Relaxed point defects in Y3PdNi (Pnnm)

Each is one defect in a periodic cell, named by the atoms that it adds and removes. Nearby atoms may have rearranged, and its site needn't be the most stable one. Unless it was free, the lattice is the bulk crystal's, which may come from another functional.

One interstitial H atom (HNi12Pd12Y36, net moment 2.2 μB), relaxed in r2SCAN with the lattice free:
61
Lattice="-0.0064 9.6744 0 0 0 11.2509 13.1226 -0.009 0" pbc="T T T"
Y 8.422 2.826 1.831
Pd 3.233 3.699 1.85
Y 4.864 0.289 1.877
Y 11.923 1.466 1.859
Ni 0.388 3.713 1.86
Pd 9.929 6.307 1.881
Ni 12.712 6.283 1.872
Y 4.757 6.419 1.875
Y 1.26 8.522 1.867
Y 8.171 8.988 1.892
Ni 6.947 1.098 3.744
Pd 9.78 1.126 3.738
Y 1.87 1.981 3.736
Y 5.362 3.334 3.745
Y 11.425 4.499 3.74
Y 1.615 5.471 3.74
Pd 3.358 8.156 3.744
Y 7.817 5.962 3.755
Y 11.32 8.045 3.752
Ni 6.142 8.187 3.762
Y 4.864 0.295 5.619
Y 11.927 1.463 5.619
Y 8.435 2.832 5.619
Ni 0.384 3.717 5.619
Pd 3.213 3.692 5.619
Pd 9.929 6.299 5.619
Ni 12.712 6.27 5.619
Y 4.743 6.427 5.619
Y 1.257 8.52 5.619
Y 8.177 9.017 5.619
Ni 6.947 1.098 7.494
Pd 9.78 1.126 7.5
Y 1.87 1.981 7.502
Y 5.362 3.334 7.493
Y 11.425 4.499 7.499
Y 1.615 5.471 7.498
Y 7.817 5.962 7.483
Y 11.32 8.045 7.486
Pd 3.358 8.156 7.494
Ni 6.142 8.187 7.476
Y 8.171 8.988 9.346
Y 4.864 0.289 9.361
Y 11.923 1.466 9.379
Y 8.422 2.826 9.407
Ni 0.388 3.713 9.378
Pd 3.233 3.699 9.388
Pd 9.929 6.307 9.357
Ni 12.712 6.283 9.366
Y 4.757 6.419 9.363
Y 1.26 8.522 9.371
Ni 6.917 0.93 11.244
Pd 9.771 1.028 11.244
Y 1.89 1.977 11.244
Y 5.456 3.325 11.244
H 7.647 3.784 11.244
Y 11.446 4.514 11.244
Y 1.623 5.475 11.244
Y 7.834 5.939 11.244
Y 11.305 8.025 11.244
Pd 3.363 8.151 11.244
Ni 6.127 8.156 11.244
